Relaxed structures from a DFT study of a free-standing (-111) film of 8 cation layers cut from monoclinic (P21/c) ZrO2; with 4 H2O taken up on each face per 44 Å² cell

They can include metastable forms, forms that only their symmetry keeps from distorting, and reference structures, such as a clean host or a free molecule. Many lattices were held, and may come from another functional. Learned potentials proposed many of the starting structures, and made any amorphous part.

A film (16 H, 72 O and 32 Zr atoms), relaxed in r2SCAN+rVV10:
120
Lattice="6.7597 0 0 3.2553 6.5656 0 0 0 44.4" pbc="T T F"
H 7.534 2.341 6.991
O 7.3 2.253 7.919
H 5.832 1.371 8.283
H 1.226 1.612 8.312
H 4.997 4.32 8.513
O 4.27 4.96 8.565
H 4.744 5.86 8.641
O 5.059 0.95 8.738
H 5.285 0.007 8.847
H 3.099 0.8 8.754
O 2.193 0.633 9.055
H 8.193 3.823 9.091
O 8.4 4.502 9.751
O 5.594 3.555 10.354
O 0.113 0.138 10.618
O 3.358 2.47 10.836
Zr 3.631 4.515 10.758
Zr 5.381 1.57 11.045
Zr 2.035 0.899 11.199
O 7.258 6.564 11.226
Zr 7.058 4.531 11.475
O 7.376 2.357 11.811
O 5.125 5.431 12.009
O 2.301 4.635 12.327
O 5.158 1.925 13.035
O 2.344 1.155 13.409
O 6.876 4.3 13.618
Zr 7.126 2.079 13.939
O 0.158 0.041 14.093
Zr 5.37 5.71 14.209
Zr 8.869 5.036 14.344
O 4.062 4.134 14.475
Zr 3.853 2.095 14.625
O 7.359 6.453 14.951
O 1.873 3.02 15.143
O 5.813 2.223 15.522
O 5.168 6.117 16.21
O 9.115 5.308 16.58
O 3.625 1.876 16.777
Zr 7.132 6.226 17.103
O 6.92 4.188 17.233
Zr 2.122 3.295 17.368
Zr 5.612 2.622 17.527
O 7.575 1.725 17.661
Zr 3.86 6.251 17.796
O 4.108 4.037 18.117
O 5.381 0.606 18.314
O 5.826 6.354 18.697
O 1.915 3.716 19.369
O 5.864 2.898 19.75
O 3.631 6.031 19.949
Zr 3.881 3.818 20.272
O 3.669 1.777 20.393
Zr 5.63 0.882 20.538
Zr 2.363 0.212 20.697
O 7.582 5.882 20.842
Zr 7.371 3.84 20.959
O 0.858 1.628 21.284
O 5.387 4.76 21.481
O 2.576 3.938 21.862
O 5.424 1.312 22.536
O 2.613 0.49 22.917
O 7.142 3.621 23.114
Zr 7.388 1.409 23.439
O 3.673 5.934 23.556
Zr 5.638 5.038 23.702
Zr 2.369 4.368 23.86
O 4.331 3.473 24.005
Zr 4.119 1.433 24.125
O 7.624 5.785 24.448
O 2.136 2.351 24.648
O 6.084 1.533 25.028
O 5.429 5.462 25.7
O 2.617 4.643 26.084
O 3.891 1.212 26.28
Zr 7.394 5.565 26.602
O 7.183 3.524 26.737
Zr 2.386 2.627 26.871
Zr 5.876 1.955 27.03
O 1.078 1.061 27.164
Zr 4.122 5.588 27.294
O 4.373 3.373 27.621
O 8.899 6.507 27.817
O 6.086 5.698 28.187
O 2.185 3.026 28.875
O 6.125 2.229 29.255
O 3.895 5.362 29.446
Zr 4.145 3.154 29.772
O 3.937 1.115 29.922
Zr 5.89 0.213 30.054
Zr 5.884 6.104 30.188
O 7.84 5.208 30.305
Zr 7.631 3.17 30.459
O 1.121 0.949 30.779
O 5.653 4.094 30.989
O 2.839 3.323 31.363
O 5.696 0.613 32.071
O 6.127 6.383 32.389
O 7.381 2.891 32.587
Zr 0.939 0.718 32.923
Zr 5.961 4.349 33.198
O 3.994 5.251 33.171
Zr 2.616 3.679 33.354
Zr 4.365 0.733 33.639
O 4.639 2.778 33.561
O 7.883 5.111 33.78
O 2.402 1.694 34.044
O 6.357 0.747 34.646
H 6.564 1.426 35.306
O 5.804 4.615 35.342
H 4.898 4.447 35.644
H 2.714 5.243 35.551
O 2.94 4.3 35.66
O 3.727 0.286 35.832
H 6.508 5.953 35.756
H 3.001 0.927 35.885
H 6.774 3.638 36.086
H 2.166 3.88 36.115
O 7.46 2.999 36.48
H 7.229 2.914 37.409

A film (16 H, 72 O and 32 Zr atoms), relaxed in r2SCAN+rVV10:
120
Lattice="6.7597 0 0 3.2553 6.5656 0 0 0 44.5" pbc="T T F"
H 1.635 2.636 7.017
O 2.126 2.799 7.826
H 3.455 3.883 8.109
H 2.194 1.91 8.315
O 4.111 4.466 8.56
H 4.909 3.923 8.719
H 5.002 6.516 8.756
H 3.951 0.697 8.887
O 4.944 0.832 8.927
H 8.546 6.49 9.017
O 2.345 0.595 9.153
H 8.323 3.895 9.164
O 8.419 4.543 9.886
O 5.628 3.558 10.42
O 0.154 0.087 10.669
O 3.387 2.426 10.869
Zr 3.642 4.497 10.883
Zr 5.417 1.539 11.098
Zr 2.075 0.877 11.286
O 7.301 6.546 11.449
Zr 7.078 4.509 11.576
O 7.392 2.321 11.874
O 5.141 5.407 12.108
O 2.336 4.547 12.44
O 5.174 1.962 13.1
O 2.352 1.152 13.495
O 6.894 4.283 13.715
Zr 7.138 2.067 14.02
O 0.163 0.024 14.144
Zr 5.385 5.702 14.296
Zr 8.88 5.026 14.446
O 4.084 4.132 14.604
Zr 3.873 2.089 14.698
O 7.37 6.448 15.031
O 1.887 3.008 15.23
O 5.833 2.185 15.606
O 5.174 6.144 16.289
O 9.124 5.311 16.661
O 3.641 1.877 16.86
Zr 7.14 6.231 17.187
O 6.927 4.188 17.29
Zr 2.135 3.292 17.445
Zr 5.623 2.627 17.605
O 7.587 1.732 17.762
Zr 3.868 6.254 17.874
O 4.117 4.043 18.192
O 5.391 0.608 18.395
O 5.836 6.345 18.778
O 1.921 3.736 19.444
O 5.87 2.908 19.826
O 3.64 6.038 20.029
Zr 3.887 3.826 20.349
O 3.674 1.784 20.461
Zr 5.638 0.89 20.614
Zr 2.369 0.22 20.774
O 7.59 5.892 20.927
Zr 7.378 3.849 21.036
O 0.864 1.638 21.36
O 5.394 4.768 21.559
O 2.584 3.942 21.94
O 5.428 1.327 22.613
O 2.618 0.5 22.994
O 7.149 3.633 23.194
Zr 7.394 1.421 23.516
O 3.678 5.944 23.631
Zr 5.643 5.048 23.781
Zr 2.375 4.379 23.939
O 4.337 3.485 24.089
Zr 4.124 1.443 24.205
O 7.629 5.796 24.528
O 2.141 2.362 24.726
O 6.09 1.541 25.107
O 5.434 5.476 25.779
O 2.623 4.656 26.162
O 3.896 1.224 26.36
Zr 7.4 5.577 26.682
O 7.188 3.536 26.811
Zr 2.391 2.639 26.948
Zr 5.881 1.967 27.108
O 1.083 1.074 27.245
Zr 4.127 5.601 27.371
O 4.378 3.386 27.698
O 8.904 6.52 27.896
O 6.091 5.707 28.266
O 2.189 3.04 28.952
O 6.13 2.243 29.332
O 3.9 5.374 29.524
Zr 4.15 3.167 29.849
O 3.941 1.128 29.999
Zr 5.894 0.226 30.131
Zr 5.889 6.117 30.265
O 7.845 5.221 30.383
Zr 7.636 3.183 30.535
O 1.126 0.961 30.856
O 5.658 4.106 31.066
O 2.844 3.336 31.44
O 5.701 0.625 32.149
O 6.132 6.395 32.467
O 7.386 2.903 32.664
Zr 0.944 0.73 32.999
O 3.999 5.262 33.249
Zr 5.966 4.361 33.276
Zr 2.62 3.69 33.43
O 4.644 2.79 33.639
Zr 4.37 0.745 33.718
O 7.888 5.122 33.858
O 2.407 1.706 34.122
O 6.362 0.758 34.724
H 6.57 1.437 35.384
O 5.809 4.625 35.42
H 2.72 5.254 35.628
O 2.946 4.311 35.736
H 4.903 4.456 35.722
H 6.511 5.963 35.834
O 3.728 0.298 35.91
H 3 0.937 35.96
H 6.779 3.647 36.162
H 2.173 3.89 36.191
O 7.466 3.008 36.554
H 7.234 2.919 37.483

A film (16 H, 72 O and 32 Zr atoms), relaxed in r2SCAN+rVV10:
120
Lattice="6.7597 0 0 3.2553 6.5656 0 0 0 43.4" pbc="T T F"
H 3.366 5.132 7.015
O 7.509 2.276 7.11
H 1.381 1.563 7.368
H 6.059 1.753 7.374
H 4.576 2.23 7.483
O 4.12 4.816 7.522
H 7.767 3.061 7.632
H 4.762 5.615 7.598
O 5.128 1.458 7.676
H 3.205 0.362 7.774
O 2.295 0.282 8.086
H 8.254 5.32 8.334
O 8.392 4.454 8.739
O 5.576 3.592 9.421
O 0.106 0.117 9.571
O 3.34 2.439 9.74
Zr 3.652 4.497 9.768
Zr 5.404 1.56 10.008
Zr 2.052 0.874 10.161
O 7.302 6.547 10.221
Zr 7.057 4.519 10.503
O 7.388 2.338 10.775
O 5.131 5.454 11.027
O 2.329 4.569 11.34
O 5.164 1.95 12.007
O 2.358 1.161 12.382
O 6.884 4.294 12.62
Zr 7.138 2.072 12.917
O 0.162 0.038 13.066
Zr 5.378 5.718 13.205
Zr 8.882 5.031 13.344
O 4.081 4.14 13.501
Zr 3.868 2.096 13.603
O 7.367 6.455 13.934
O 1.883 3.013 14.129
O 5.83 2.202 14.506
O 5.173 6.153 15.198
O 9.123 5.316 15.566
O 3.638 1.885 15.763
Zr 7.14 6.238 16.091
O 6.925 4.196 16.195
Zr 2.132 3.3 16.35
Zr 5.621 2.634 16.506
O 7.584 1.739 16.664
Zr 3.866 6.261 16.782
O 4.116 4.05 17.098
O 5.389 0.616 17.298
O 5.835 6.353 17.684
O 1.92 3.742 18.348
O 5.869 2.915 18.73
O 3.638 6.046 18.934
Zr 3.886 3.833 19.253
O 3.672 1.791 19.366
Zr 5.637 0.898 19.519
Zr 2.368 0.228 19.679
O 7.589 5.899 19.832
Zr 7.376 3.857 19.94
O 0.862 1.646 20.264
O 5.392 4.775 20.463
O 2.582 3.948 20.843
O 5.426 1.336 21.516
O 2.616 0.508 21.897
O 7.147 3.64 22.097
Zr 7.392 1.428 22.42
O 3.675 5.952 22.532
Zr 5.641 5.055 22.683
Zr 2.372 4.388 22.841
O 4.335 3.492 22.992
Zr 4.121 1.451 23.106
O 7.626 5.805 23.429
O 2.139 2.37 23.628
O 6.087 1.548 24.009
O 5.43 5.486 24.679
O 2.619 4.665 25.063
O 3.893 1.233 25.261
Zr 7.397 5.586 25.582
O 7.184 3.545 25.711
Zr 2.388 2.648 25.849
Zr 5.877 1.977 26.008
O 1.08 1.084 26.147
Zr 4.124 5.611 26.271
O 4.375 3.396 26.598
O 8.9 6.529 26.796
O 6.088 5.716 27.166
O 2.186 3.052 27.852
O 6.126 2.253 28.232
O 3.896 5.385 28.424
Zr 4.146 3.178 28.749
O 3.938 1.138 28.898
Zr 5.891 0.237 29.032
Zr 5.886 6.128 29.164
O 7.842 5.232 29.284
Zr 7.631 3.194 29.437
O 1.123 0.973 29.756
O 5.655 4.117 29.966
O 2.84 3.345 30.341
O 5.697 0.639 31.047
O 6.128 6.407 31.366
O 7.381 2.915 31.565
Zr 0.94 0.742 31.898
O 3.995 5.275 32.149
Zr 5.961 4.373 32.177
Zr 2.616 3.702 32.331
O 4.64 2.802 32.539
Zr 4.366 0.758 32.615
O 7.884 5.135 32.757
O 2.403 1.718 33.021
O 6.358 0.77 33.622
H 6.565 1.449 34.282
O 5.805 4.638 34.32
H 2.715 5.267 34.526
O 2.94 4.324 34.634
H 4.899 4.471 34.621
H 6.509 5.977 34.732
O 3.727 0.311 34.807
H 2.999 0.951 34.858
H 6.775 3.66 35.064
H 2.168 3.903 35.091
O 7.462 3.021 35.457
H 7.229 2.932 36.385
